Relaxed structures from a DFT study of an adlayer of MoCp on Si-terminated Mo3Si(110)

They can include metastable forms and reference structures, such as a clean host or a free molecule. Learned potentials proposed many of the starting structures, and made any amorphous part.

A slab (C35H35Mo55Si24), relaxed in rev-vdW-DF2 with the first 32 atoms held:
149
Lattice="11.9807 0 0 -3.9936 11.2955 0 0 0 27.5" pbc="T T F"
Si 5.99 0 6
Si 9.984 1.412 6
Si 1.997 2.824 6
Si 5.99 4.236 6
Si -1.997 5.648 6
Si 1.997 7.06 6
Si 5.99 8.472 6
Si -1.997 9.884 6
Mo 0.499 0.706 6.865
Mo 3.494 0.706 6.865
Mo -0.499 3.53 6.865
Mo 8.486 3.53 6.865
Mo 4.493 6.354 6.865
Mo 7.488 6.354 6.865
Mo 0.499 9.178 6.865
Mo 3.494 9.178 6.865
Mo 7.987 0.706 7.729
Mo 5.99 2.118 7.729
Mo 3.994 3.53 7.729
Mo 1.997 4.942 7.729
Mo 0 6.354 7.729
Mo -1.997 7.766 7.729
Mo 7.987 9.178 7.729
Mo 5.99 10.589 7.729
Mo 1.498 2.118 8.594
Mo 10.483 2.118 8.594
Mo 6.489 4.942 8.594
Mo 9.485 4.942 8.594
Mo 2.496 7.766 8.594
Mo 5.491 7.766 8.594
Mo -1.498 10.589 8.594
Mo 1.498 10.589 8.594
Si 4.009 1.407 9.443
Si 7.972 2.833 9.424
Si -0.006 4.233 9.419
Si 3.998 5.668 9.438
Si 7.963 7.043 9.435
Si 0.009 8.452 9.437
Si 3.986 9.846 9.434
Si 7.978 11.283 9.426
Mo 9.455 0.67 10.274
Mo 6.566 0.751 10.345
Mo 2.542 3.588 10.291
Mo 1.433 6.285 10.338
Mo -1.49 6.405 10.347
Mo -2.507 9.148 10.276
Mo 5.449 3.453 10.364
Mo 6.526 9.226 10.392
Mo 2.003 0.679 11.124
Mo 0 2.087 11.129
Mo 9.962 3.499 11.112
Mo 0.006 10.579 11.142
Mo 7.96 4.891 11.155
Mo 5.951 6.343 11.156
Mo 3.977 7.756 11.235
Mo 1.974 9.165 11.197
Mo 8.421 7.75 12.027
Mo 4.515 10.51 12.024
Mo 0.32 4.83 12.05
Mo 3.527 4.977 12.097
Mo -0.465 7.84 12.132
Mo 7.546 10.705 12.104
Mo 4.427 2.005 12.16
Mo 7.566 2.161 12.155
Si 1.957 2.84 12.635
Si 9.946 1.398 12.769
Si 5.919 4.238 12.794
Si 9.846 5.646 12.783
Si 1.911 6.992 12.789
Si -1.999 9.765 12.785
Si 2.097 11.28 12.784
Si 6.012 8.496 12.914
Mo 7.425 6.229 13.819
Mo 3.399 9.481 14.146
Mo 3.704 3.402 14.233
H 3.578 0.446 14.284
Mo -0.166 6.165 14.266
Mo -2.102 7.748 14.439
Mo 6.058 10.75 14.417
H 0.976 0.149 14.542
Mo 8.015 0.772 14.485
H 0.428 3.198 14.521
H 0.653 8.726 14.832
H 4.625 5.923 14.914
C 3.655 1.286 14.973
H 9.926 3.976 15.006
H 5.851 1.605 15.16
C 0.161 4.032 15.155
H 8.212 8.962 15.181
C -3.813 11.182 15.227
C 5.645 5.951 15.297
H 6.271 3.809 15.36
C -1.168 4.45 15.417
H 2.518 6.807 15.363
C 1.586 8.854 15.377
C 4.852 1.866 15.495
C 6.519 4.843 15.508
H 5.992 8.118 15.527
H 1.518 1.693 15.555
C 2.563 1.939 15.634
C 6.375 7.117 15.627
C 2.568 7.848 15.643
C 7.824 9.87 15.627
H 7.591 2.644 15.692
H 11.281 1.857 15.845
C 1.039 4.915 15.841
H 2.123 4.902 15.779
C 11.284 0.777 15.913
H -0.698 10.642 15.9
C 7.76 5.315 15.977
C 7.689 6.742 16.038
C 2.046 10.066 15.956
H 1.467 10.978 16.02
H 8.555 4.676 16.334
C -1.109 5.563 16.315
C 3.639 8.455 16.331
H -0.546 8.067 16.365
C 7.996 2.015 16.514
C 4.506 2.824 16.486
H 8.402 7.411 16.527
C 3.332 9.829 16.517
C 3.102 2.866 16.563
C 0.261 5.841 16.582
C -1.439 8.656 16.597
C 6.776 9.942 16.578
C -1.25 10.092 16.647
H 4.502 7.938 16.727
C 10.436 0.006 16.751
H -1.944 6.043 16.807
H 9.958 3.105 16.884
H 5.19 3.4 17.101
H 6.344 9.126 17.145
H 3.915 10.546 17.084
H 0.641 6.626 17.232
C 9.095 2.592 17.284
H 2.528 3.478 17.252
H 6.142 0.991 17.376
H 9.707 0.398 17.45
C 7.109 1.452 17.534
C -2.154 8.34 17.842
C -1.869 10.61 17.759
H 2.061 0.367 18.035
H -2.377 7.347 18.234
C -2.432 9.516 18.503
C 8.928 2.304 18.619
C 7.701 1.575 18.772
H 9.622 2.564 19.417
H -2.967 9.602 19.448
H 7.291 1.197 19.708

A slab (C35H35Mo55Si24), relaxed in rev-vdW-DF2 with the first 32 atoms held:
149
Lattice="11.9807 0 0 -3.9936 11.2955 0 0 0 27.5" pbc="T T F"
Si 5.99 0 6
Si 9.984 1.412 6
Si 1.997 2.824 6
Si 5.99 4.236 6
Si -1.997 5.648 6
Si 1.997 7.06 6
Si 5.99 8.472 6
Si -1.997 9.884 6
Mo 0.499 0.706 6.865
Mo 3.494 0.706 6.865
Mo -0.499 3.53 6.865
Mo 8.486 3.53 6.865
Mo 4.493 6.354 6.865
Mo 7.488 6.354 6.865
Mo 0.499 9.178 6.865
Mo 3.494 9.178 6.865
Mo 7.987 0.706 7.729
Mo 5.99 2.118 7.729
Mo 3.994 3.53 7.729
Mo 1.997 4.942 7.729
Mo 0 6.354 7.729
Mo -1.997 7.766 7.729
Mo 7.987 9.178 7.729
Mo 5.99 10.589 7.729
Mo 1.498 2.118 8.594
Mo 10.483 2.118 8.594
Mo 6.489 4.942 8.594
Mo 9.485 4.942 8.594
Mo 2.496 7.766 8.594
Mo 5.491 7.766 8.594
Mo -1.498 10.589 8.594
Mo 1.498 10.589 8.594
Si 4.005 1.395 9.431
Si 7.97 2.842 9.437
Si 0.006 4.245 9.437
Si 7.977 7.059 9.436
Si 0.02 8.478 9.436
Si 3.974 9.857 9.44
Si -3.987 11.287 9.436
Si 4.011 5.678 9.453
Mo 9.473 0.679 10.277
Mo 6.551 0.774 10.33
Mo 5.418 3.469 10.338
Mo 2.545 3.563 10.26
Mo -1.442 6.433 10.305
Mo -2.534 9.114 10.319
Mo 1.48 6.301 10.392
Mo 6.527 9.252 10.371
Mo 1.994 0.68 11.125
Mo 9.973 3.536 11.117
Mo 0.007 10.591 11.128
Mo -0.018 2.103 11.156
Mo 7.987 4.962 11.154
Mo 5.998 6.347 11.176
Mo 3.991 7.77 11.223
Mo 1.986 9.174 11.211
Mo 4.456 10.538 12.029
Mo 7.586 2.233 12.129
Mo 0.362 4.878 12.078
Mo 3.513 4.956 12.105
Mo 8.421 7.707 12.129
Mo -0.406 7.885 12.129
Mo 7.529 10.686 12.148
Mo 4.408 2 12.174
Si 1.933 2.889 12.62
Si 5.922 4.167 12.738
Si 9.942 5.756 12.694
Si 6.109 0.047 12.778
Si 9.936 1.386 12.762
Si 6.022 8.529 12.843
Si -2.016 9.823 12.752
Si 1.997 6.994 12.941
Mo 4.623 6.579 13.844
Mo 3.579 9.014 13.909
H 3.36 0.19 13.987
Mo 3.63 3.183 14.321
Mo -0.181 6.232 14.323
Mo 7.893 0.989 14.385
Mo -2.052 7.864 14.354
Mo 5.814 10.728 14.425
H 10.181 3.734 14.455
C 3.303 0.963 14.747
H 1.145 1.535 14.7
H 1.233 9.677 14.785
H 0.783 3.439 14.859
H 7.106 5.17 15.047
C 2.127 1.679 15.134
C -1.209 4.356 15.117
H 8.498 3.845 15.178
H 6.264 2.586 15.335
H 6.948 7.792 15.273
H -3.219 11.008 15.263
C 0.164 4.156 15.369
C 6.224 5.718 15.354
C 6.136 7.115 15.495
C 1.969 9.369 15.541
H 5.31 0.852 15.644
H 11.134 1.922 15.588
C 4.333 1.304 15.654
C 7.78 11.062 15.709
C 4.979 5.151 15.774
C 10.926 0.895 15.866
C -1.645 5.455 15.932
H 1.277 7.297 15.948
C 4.809 7.447 15.947
H 4.859 4.103 16.047
H 9.301 5.781 16.04
C 7.062 2.434 16.072
C 8.206 3.292 16.06
C 4.108 6.218 16.116
H 6.862 0.04 16.247
H -0.885 8.246 16.177
C 2.458 2.455 16.285
C 0.582 5.095 16.347
H 4.436 8.42 16.265
C 7.129 9.949 16.291
C 1.699 8.208 16.352
H 7.591 8.982 16.423
C 9.723 0.453 16.504
H 3.095 6.14 16.481
C -1.857 8.705 16.489
C 2.578 10.309 16.457
C 3.813 2.215 16.602
H -0.945 10.757 16.567
C -0.535 5.878 16.716
H 1.577 5.18 16.767
C 5.873 10.358 16.782
H 8.924 1.08 16.891
H 1.78 3.07 16.863
C -1.613 10.038 17.026
H 4.36 2.664 17.427
C 8.714 3.382 17.359
H 5.168 9.768 17.355
C 6.858 2.049 17.453
H -0.544 6.674 17.454
H 8.959 7.007 17.53
C -2.655 8.031 17.533
C 2.133 8.418 17.645
H 9.603 3.917 17.684
C 2.696 9.732 17.711
H 6.102 1.364 17.83
C 7.871 2.616 18.213
C -2.263 10.18 18.229
H 2.082 7.709 18.473
C -2.92 8.939 18.535
H 3.131 10.201 18.594
H -2.27 11.072 18.854
H 8.026 2.466 19.28
H 8.446 8.746 19.414

A slab (C35H35Mo55Si24), relaxed in rev-vdW-DF2 with the first 32 atoms held:
149
Lattice="11.9807 0 0 -3.9936 11.2955 0 0 0 27.5" pbc="T T F"
Si 5.99 0 6
Si 9.984 1.412 6
Si 1.997 2.824 6
Si 5.99 4.236 6
Si -1.997 5.648 6
Si 1.997 7.06 6
Si 5.99 8.472 6
Si -1.997 9.884 6
Mo 0.499 0.706 6.865
Mo 3.494 0.706 6.865
Mo -0.499 3.53 6.865
Mo 8.486 3.53 6.865
Mo 4.493 6.354 6.865
Mo 7.488 6.354 6.865
Mo 0.499 9.178 6.865
Mo 3.494 9.178 6.865
Mo 7.987 0.706 7.729
Mo 5.99 2.118 7.729
Mo 3.994 3.53 7.729
Mo 1.997 4.942 7.729
Mo 0 6.354 7.729
Mo -1.997 7.766 7.729
Mo 7.987 9.178 7.729
Mo 5.99 10.589 7.729
Mo 1.498 2.118 8.594
Mo 10.483 2.118 8.594
Mo 6.489 4.942 8.594
Mo 9.485 4.942 8.594
Mo 2.496 7.766 8.594
Mo 5.491 7.766 8.594
Mo -1.498 10.589 8.594
Mo 1.498 10.589 8.594
Si 4.011 1.409 9.442
Si 7.97 2.832 9.421
Si -0.006 4.232 9.419
Si 3.998 5.667 9.441
Si 7.96 7.04 9.435
Si 0.008 8.454 9.437
Si 3.985 9.844 9.44
Si 7.978 11.285 9.425
Mo 6.564 0.746 10.347
Mo 9.457 0.665 10.264
Mo 2.544 3.591 10.296
Mo 1.429 6.28 10.336
Mo -1.494 6.408 10.346
Mo -2.509 9.152 10.275
Mo 5.451 3.457 10.375
Mo 6.52 9.223 10.388
Mo 2.007 0.679 11.12
Mo 0.006 2.089 11.123
Mo 9.962 3.502 11.106
Mo 7.957 4.889 11.156
Mo 5.945 6.333 11.164
Mo 3.973 7.75 11.238
Mo 1.972 9.159 11.197
Mo 0.006 10.582 11.152
Mo 8.415 7.753 12.014
Mo 4.512 10.525 12.044
Mo 7.566 2.161 12.137
Mo 0.311 4.836 12.056
Mo 3.531 4.971 12.115
Mo -0.471 7.853 12.122
Mo 7.547 10.693 12.104
Mo 4.447 1.99 12.168
Si 1.963 2.84 12.629
Si 9.964 1.399 12.728
Si 5.92 4.231 12.832
Si 9.843 5.65 12.777
Si 1.898 6.985 12.778
Si -2.008 9.771 12.798
Si 2.113 11.251 12.806
Si 5.993 8.494 12.907
Mo 7.427 6.237 13.804
Mo 3.703 3.352 14.237
Mo 3.435 9.435 14.173
Mo -0.196 6.207 14.274
H 2.765 0.527 14.435
Mo 8.05 0.831 14.44
H 0.296 3.237 14.409
Mo -2.151 7.759 14.434
Mo 6.068 10.773 14.404
H 0.863 0.527 14.554
H 5.299 0.955 14.909
H 0.707 8.604 14.872
H 4.675 5.945 15.015
C 3.141 1.299 15.098
C 0.108 4.064 15.084
H 9.879 4.063 15.096
H 2.63 6.688 15.232
C 0.114 0.177 15.251
H 8.33 2.915 15.291
C 4.511 1.519 15.386
C 5.705 6.021 15.358
C 1.649 8.707 15.408
H 8.549 9.318 15.386
H 6.371 3.89 15.532
C -1.183 4.501 15.464
H 6.039 8.22 15.471
H 2.132 4.845 15.605
C 6.595 4.939 15.614
C 6.431 7.221 15.58
C 2.659 7.709 15.581
C 1.056 4.892 15.742
C 7.919 10.142 15.69
H 10.973 2.037 15.807
H -0.511 10.511 15.848
C 11.105 0.968 15.898
C 2.391 2.224 15.87
H 1.316 2.266 15.949
C 7.843 5.461 16.001
C 7.768 6.887 15.952
H 6.521 1.04 16.076
C 2.094 9.881 16.065
H 1.49 10.764 16.222
C 8.315 2.386 16.265
C 4.611 2.573 16.338
C 3.712 8.284 16.321
H 8.658 4.868 16.37
C -1.033 5.577 16.389
H 8.488 7.584 16.403
H -0.569 7.972 16.4
C 3.302 3.023 16.613
C 0.358 5.812 16.564
C -1.41 8.633 16.617
C 3.386 9.629 16.598
C -1.116 10.048 16.611
C 6.829 10.098 16.592
C 10.324 0.12 16.723
C 7.351 1.418 16.667
H 4.582 7.763 16.69
H 5.505 2.916 16.842
H -1.817 6.08 16.941
H 0.804 6.571 17.203
H 6.49 9.239 17.161
H 3.979 10.319 17.182
H 3.042 3.811 17.315
H 9.532 0.436 17.392
C 8.991 2.8 17.444
H 9.834 3.483 17.509
C -1.708 10.654 17.694
H 2.296 0.422 17.93
C -2.161 8.415 17.86
C 7.425 1.25 18.064
H -2.482 7.456 18.27
C 8.428 2.121 18.537
C -2.357 9.633 18.472
H 6.805 0.582 18.659
H -2.9 9.798 19.402
H 8.759 2.208 19.57

A slab (C40H40Mo56Si24), relaxed in rev-vdW-DF2 with the first 32 atoms held:
160
Lattice="11.9807 0 0 -3.9936 11.2955 0 0 0 27.5" pbc="T T F"
Si 5.99 0 6
Si 9.984 1.412 6
Si 1.997 2.824 6
Si 5.99 4.236 6
Si -1.997 5.648 6
Si 1.997 7.06 6
Si 5.99 8.472 6
Si -1.997 9.884 6
Mo 0.499 0.706 6.865
Mo 3.494 0.706 6.865
Mo -0.499 3.53 6.865
Mo 8.486 3.53 6.865
Mo 4.493 6.354 6.865
Mo 7.488 6.354 6.865
Mo 0.499 9.178 6.865
Mo 3.494 9.178 6.865
Mo 7.987 0.706 7.729
Mo 5.99 2.118 7.729
Mo 3.994 3.53 7.729
Mo 1.997 4.942 7.729
Mo 0 6.354 7.729
Mo -1.997 7.766 7.729
Mo 7.987 9.178 7.729
Mo 5.99 10.589 7.729
Mo 1.498 2.118 8.594
Mo 10.483 2.118 8.594
Mo 6.489 4.942 8.594
Mo 9.485 4.942 8.594
Mo 2.496 7.766 8.594
Mo 5.491 7.766 8.594
Mo -1.498 10.589 8.594
Mo 1.498 10.589 8.594
Si 3.977 1.422 9.447
Si 8.009 2.837 9.416
Si -0.004 4.27 9.447
Si 3.991 5.672 9.411
Si 7.999 7.098 9.449
Si 4.001 9.895 9.408
Si 0.019 8.503 9.46
Si -3.962 11.293 9.479
Mo 6.531 0.764 10.242
Mo 5.459 3.498 10.34
Mo 2.478 3.58 10.272
Mo -1.444 6.426 10.26
Mo 6.548 9.237 10.294
Mo 9.507 0.679 10.375
Mo 1.452 6.341 10.397
Mo -2.491 9.168 10.437
Mo 0.003 2.142 11.117
Mo 7.988 4.962 11.068
Mo 5.995 6.341 11.147
Mo 4.002 7.821 11.111
Mo 0.003 10.643 11.144
Mo 10.017 3.515 11.171
Mo 2.015 9.206 11.179
Mo 2.008 0.733 11.266
Mo 7.601 2.215 12.034
Mo 3.505 5.05 11.992
Mo 4.508 10.538 12.018
Mo 4.482 2.113 12.079
Mo 8.444 7.706 12.129
Mo -0.422 7.866 12.129
Mo 0.431 4.926 12.218
Mo 7.588 10.649 12.211
Si 6.222 0.044 12.644
Si -1.976 5.687 12.573
Si 6.037 8.454 12.672
Si 2.158 2.913 12.751
Si 6.109 4.219 12.848
Si 10.036 1.406 12.938
Si 1.996 7.126 12.937
Si -2.006 9.818 13.098
Mo 8.489 3.818 13.732
Mo 4.585 6.401 13.683
Mo 0.543 9.625 13.802
Mo 0.504 1.097 13.851
H 4.398 10.983 13.875
H 4.322 1.708 14.037
H 8.847 7.557 14.09
C 0.784 3.644 14.183
H 0.643 4.845 14.163
C 8.978 6.399 14.208
Mo 4.046 4.011 14.332
H 4.986 9.685 14.27
C 4.635 0.689 14.399
C 5.275 8.648 14.505
C 5.983 0.2 14.587
H -0.902 5.605 14.611
H 6.785 6.079 14.554
Mo 7.993 1.22 14.661
H 10.65 3.256 14.745
C 7.791 5.711 14.736
C -0.299 2.948 14.858
C 2.057 3.242 14.876
H 7.386 8.118 14.908
Mo 0.153 7.088 14.979
H 3.116 8.377 14.995
C -1.863 6.09 15.134
C 4.111 7.969 15.131
H 2.681 0.159 15.212
Mo 8.162 9.952 15.195
C -0.255 11.246 15.187
C 6.446 8.528 15.409
H 2.604 4.087 15.514
C 1.837 10.396 15.514
H 5.879 2.612 15.644
H 10.531 0.282 15.725
C 1.651 2.181 15.78
C 0.251 2.163 15.908
C 8.185 4.974 15.885
H 2.711 5.929 15.855
H 2.671 9.844 15.901
C 0.513 10.355 15.991
C 9.582 0.637 16.131
C 9.567 5.128 16.05
H -1.303 8.868 16.145
C 5.127 3.002 16.338
H 5.58 5.192 16.293
C 1.811 6.305 16.323
C 9.222 1.988 16.445
H 9.866 2.844 16.403
C 4.627 7.426 16.359
H 2.357 1.792 16.498
H 0.532 4.471 16.527
C 5.972 7.663 16.474
H 4.518 10.016 16.486
C 4.519 11.099 16.548
C 4.91 4.396 16.601
H 7.508 4.454 16.551
C -2.175 9.295 16.625
H -0.305 1.686 16.699
C 0.672 5.534 16.684
H 10.152 4.592 16.79
C 1.609 7.631 16.817
H 8.569 7.473 16.866
H 2.339 8.422 16.85
H 0.167 9.847 16.87
H 2.295 0.157 17.013
C 7.928 1.969 17.027
C 8.676 8.544 17.014
C -2.419 10.656 16.989
C 7.501 0.63 17.088
H 4.056 6.88 17.097
C 4.446 2.266 17.328
H 6.579 7.204 17.251
H 4.41 1.181 17.405
H 7.362 2.802 17.427
C -0.227 6.396 17.365
H 6.539 0.315 17.476
C 0.355 7.67 17.455
C -3.718 10.741 17.532
C 7.714 9.447 17.554
C 4.07 4.47 17.765
H -1.186 6.145 17.799
H 11.775 0.324 17.949
H 6.732 9.213 17.949
H -0.088 8.496 18.002
C 3.803 3.175 18.203
H 3.714 5.374 18.256
H 3.179 2.905 19.055

A slab (C40H40Mo56Si24), relaxed in rev-vdW-DF2 with the first 32 atoms held:
160
Lattice="11.9807 0 0 -3.9936 11.2955 0 0 0 27.5" pbc="T T F"
Si 5.99 0 6
Si 9.984 1.412 6
Si 1.997 2.824 6
Si 5.99 4.236 6
Si -1.997 5.648 6
Si 1.997 7.06 6
Si 5.99 8.472 6
Si -1.997 9.884 6
Mo 0.499 0.706 6.865
Mo 3.494 0.706 6.865
Mo -0.499 3.53 6.865
Mo 8.486 3.53 6.865
Mo 4.493 6.354 6.865
Mo 7.488 6.354 6.865
Mo 0.499 9.178 6.865
Mo 3.494 9.178 6.865
Mo 7.987 0.706 7.729
Mo 5.99 2.118 7.729
Mo 3.994 3.53 7.729
Mo 1.997 4.942 7.729
Mo 0 6.354 7.729
Mo -1.997 7.766 7.729
Mo 7.987 9.178 7.729
Mo 5.99 10.589 7.729
Mo 1.498 2.118 8.594
Mo 10.483 2.118 8.594
Mo 6.489 4.942 8.594
Mo 9.485 4.942 8.594
Mo 2.496 7.766 8.594
Mo 5.491 7.766 8.594
Mo -1.498 10.589 8.594
Mo 1.498 10.589 8.594
Si 3.981 1.421 9.448
Si 8.009 2.835 9.42
Si -0.004 4.27 9.445
Si 3.991 5.668 9.409
Si 7.999 7.097 9.448
Si 4.001 9.895 9.409
Si 0.031 0.001 9.478
Si 0.019 8.504 9.461
Mo 6.533 0.759 10.248
Mo 5.462 3.494 10.343
Mo 2.481 3.577 10.271
Mo -1.447 6.429 10.259
Mo 6.551 9.234 10.29
Mo 9.505 0.676 10.383
Mo 1.452 6.339 10.396
Mo -2.494 9.168 10.438
Mo 0.009 2.145 11.113
Mo 7.987 4.965 11.068
Mo 5.994 6.338 11.148
Mo 3.997 7.815 11.1
Mo 0.007 10.641 11.147
Mo 10.016 3.521 11.17
Mo 2.018 9.205 11.181
Mo 2.013 0.733 11.26
Mo 7.603 2.216 12.041
Mo 3.507 5.045 11.993
Mo 4.516 10.532 12.033
Mo 4.485 2.106 12.087
Mo 8.44 7.711 12.141
Mo -0.421 7.864 12.129
Mo 0.432 4.921 12.21
Mo 7.582 10.653 12.205
Si -1.974 5.692 12.57
Si 6.242 0.039 12.658
Si 6.029 8.451 12.66
Si 2.163 2.91 12.753
Si 10.056 1.451 12.923
Si 6.108 4.217 12.853
Si 1.994 7.115 12.934
Si -1.998 9.829 13.075
Mo 8.496 3.826 13.733
Mo 4.578 6.408 13.678
Mo 0.5 1.099 13.846
Mo 0.547 9.614 13.8
H 4.836 11.182 13.809
H 4.374 1.718 14.048
H 8.84 7.562 14.104
C 0.786 3.633 14.196
H 0.644 4.824 14.163
C 8.976 6.403 14.211
H 4.854 9.715 14.242
Mo 4.045 4.01 14.339
C 4.663 0.681 14.387
C 5.188 8.688 14.47
C 6.008 0.187 14.604
H -0.897 5.604 14.591
H 6.786 6.079 14.563
Mo 8.002 1.221 14.662
C 7.792 5.711 14.741
H 10.653 3.25 14.772
H 7.319 8.175 14.819
C -0.296 2.938 14.873
C 2.063 3.232 14.882
Mo 0.149 7.082 14.981
H 3.047 8.351 14.989
C -1.86 6.084 15.125
C 4.055 7.973 15.105
Mo 8.143 9.945 15.148
H 2.693 0.17 15.184
C -0.245 11.246 15.168
C 6.382 8.574 15.354
H 2.609 4.076 15.527
C 1.838 10.382 15.524
H 5.88 2.594 15.645
H 10.53 0.295 15.733
C 1.659 2.165 15.78
C 0.26 2.147 15.916
C 8.193 4.964 15.881
H 2.694 5.906 15.874
H 2.662 9.829 15.928
C 9.576 5.113 16.035
C 0.507 10.353 15.985
C 9.582 0.643 16.145
H -1.316 8.853 16.083
C 5.131 2.987 16.339
H 5.597 5.172 16.288
C 1.796 6.291 16.34
C 4.604 7.399 16.3
H 9.865 2.844 16.437
C 5.948 7.66 16.391
H 2.368 1.769 16.491
C 9.22 1.989 16.471
H 7.521 4.436 16.546
H 0.507 4.465 16.533
H 4.522 10.014 16.477
C 4.517 11.096 16.542
C 4.925 4.382 16.604
C -2.192 9.271 16.565
H -0.292 1.668 16.708
C 0.65 5.528 16.691
H 10.167 4.576 16.769
H 8.555 7.444 16.787
C 1.599 7.618 16.831
H 2.335 8.404 16.872
C 8.661 8.513 16.945
H 0.145 9.844 16.857
H 2.279 0.128 16.983
C 7.925 1.962 17.046
H 4.059 6.826 17.038
C -2.435 10.626 16.95
C 7.496 0.624 17.085
H 6.582 7.183 17.135
C 4.447 2.256 17.33
H 4.403 1.171 17.407
H 7.354 2.792 17.446
C -0.249 6.396 17.363
H 6.531 0.306 17.465
C 0.339 7.667 17.456
C 7.702 9.406 17.506
C -3.731 10.701 17.502
C 4.089 4.462 17.77
H -1.214 6.152 17.789
H 11.762 0.277 17.935
H 6.724 9.166 17.905
H -0.105 8.497 17.996
C 3.812 3.168 18.207
H 3.741 5.368 18.262
H 3.188 2.903 19.06

A slab (C40H40Mo56Si24), relaxed in rev-vdW-DF2 with the first 32 atoms held:
160
Lattice="11.9807 0 0 -3.9936 11.2955 0 0 0 27.5" pbc="T T F"
Si 5.99 0 6
Si 9.984 1.412 6
Si 1.997 2.824 6
Si 5.99 4.236 6
Si -1.997 5.648 6
Si 1.997 7.06 6
Si 5.99 8.472 6
Si -1.997 9.884 6
Mo 0.499 0.706 6.865
Mo 3.494 0.706 6.865
Mo -0.499 3.53 6.865
Mo 8.486 3.53 6.865
Mo 4.493 6.354 6.865
Mo 7.488 6.354 6.865
Mo 0.499 9.178 6.865
Mo 3.494 9.178 6.865
Mo 7.987 0.706 7.729
Mo 5.99 2.118 7.729
Mo 3.994 3.53 7.729
Mo 1.997 4.942 7.729
Mo 0 6.354 7.729
Mo -1.997 7.766 7.729
Mo 7.987 9.178 7.729
Mo 5.99 10.589 7.729
Mo 1.498 2.118 8.594
Mo 10.483 2.118 8.594
Mo 6.489 4.942 8.594
Mo 9.485 4.942 8.594
Mo 2.496 7.766 8.594
Mo 5.491 7.766 8.594
Mo -1.498 10.589 8.594
Mo 1.498 10.589 8.594
Si 0.028 0.013 9.437
Si 3.995 1.444 9.446
Si 8.016 2.838 9.436
Si 0.001 4.268 9.446
Si 4.022 5.662 9.437
Si 7.988 7.092 9.446
Si 0.028 8.484 9.437
Si 3.995 9.915 9.446
Mo 6.54 0.786 10.252
Mo 2.546 3.61 10.252
Mo -1.448 6.434 10.254
Mo 6.539 9.259 10.255
Mo 9.479 0.677 10.418
Mo 5.485 3.502 10.418
Mo 1.491 6.326 10.418
Mo -2.503 9.15 10.418
Mo 0.001 2.151 11.082
Mo 7.988 4.975 11.082
Mo 3.995 7.799 11.082
Mo 0 10.622 11.081
Mo 2.028 0.698 11.2
Mo 10.015 3.521 11.2
Mo 6.022 6.346 11.2
Mo 2.029 9.169 11.2
Mo 7.595 2.226 12.108
Mo 3.6 5.048 12.109
Mo -0.391 7.872 12.11
Mo 7.597 10.698 12.113
Mo 4.47 2.146 12.212
Mo 0.476 4.967 12.209
Mo 8.465 7.792 12.211
Mo 4.47 10.619 12.215
Si 6.014 0.051 12.542
Si 2.022 2.874 12.545
Si -1.97 5.697 12.547
Si 6.018 8.521 12.547
Si 10.078 1.44 12.966
Si 6.083 4.266 12.965
Si 2.089 7.087 12.967
Si -1.903 9.91 12.967
Mo 0.598 0.959 13.77
Mo 8.583 3.776 13.766
Mo 4.593 6.596 13.765
Mo 0.601 9.426 13.768
C 5.157 0.797 14.194
H 4.973 1.95 14.169
C 1.161 3.614 14.198
H 0.977 4.766 14.168
C 9.155 6.438 14.2
H 8.969 7.589 14.17
C 5.164 9.258 14.2
H 4.975 10.408 14.174
H 7.306 0.01 14.315
H 3.302 2.822 14.342
H -0.684 5.653 14.345
H 7.307 8.476 14.348
H 3.011 0.43 14.713
H -0.988 3.259 14.715
H 7.007 6.079 14.715
H 3.016 8.894 14.716
C 4.028 0.066 14.806
C 0.027 2.889 14.81
C 8.023 5.71 14.811
C 4.032 8.526 14.81
Mo 8.302 1.43 14.938
Mo 4.307 4.253 14.938
Mo 0.319 7.085 14.945
Mo 8.306 9.911 14.946
C 6.383 0.488 15.009
C 2.383 3.309 15.02
C -1.603 6.137 15.024
C 6.387 8.96 15.025
H 10.779 0.288 15.838
H 6.785 3.109 15.823
H 2.793 5.932 15.834
H -1.203 8.749 15.839
C 0.561 2.155 15.905
C 1.94 2.313 15.941
C 8.558 4.975 15.905
C 9.936 5.142 15.946
C 4.569 7.795 15.906
C 5.946 7.965 15.949
C 0.573 10.618 15.892
C 1.953 10.778 15.921
C 9.918 0.713 16.346
C 5.926 3.534 16.336
C 1.936 6.36 16.346
C -2.059 9.183 16.349
H 2.447 0.052 16.62
H 0.004 1.615 16.649
H 4.672 1.719 16.636
H 2.589 1.789 16.627
H 10.406 2.884 16.621
H 8.003 4.428 16.644
H -1.396 4.62 16.634
H 0.673 4.551 16.644
H 6.42 5.704 16.611
H 4.015 7.245 16.645
H 6.595 7.446 16.639
H 8.652 7.381 16.648
H 2.439 8.526 16.624
H 0.022 10.069 16.632
H 4.673 10.192 16.643
H 2.607 10.254 16.602
C 9.703 2.079 16.713
C 5.716 4.9 16.706
C 1.73 7.727 16.715
C -2.258 10.551 16.714
C 4.803 2.789 16.77
C 0.809 5.62 16.777
C 8.791 8.449 16.781
C 4.8 11.262 16.775
C 7.888 0.872 17.386
C 8.452 2.159 17.361
C 3.903 3.695 17.388
C 4.469 4.981 17.361
C -0.09 6.53 17.392
C 0.481 7.814 17.367
C 7.896 9.365 17.392
C -3.507 10.646 17.365
H 0.049 0.228 17.827
H 6.917 0.644 17.814
H 8.001 3.031 17.822
H 2.934 3.469 17.823
H 4.023 5.853 17.826
H -1.062 6.309 17.822
H 0.039 8.688 17.831
H 6.923 9.149 17.822
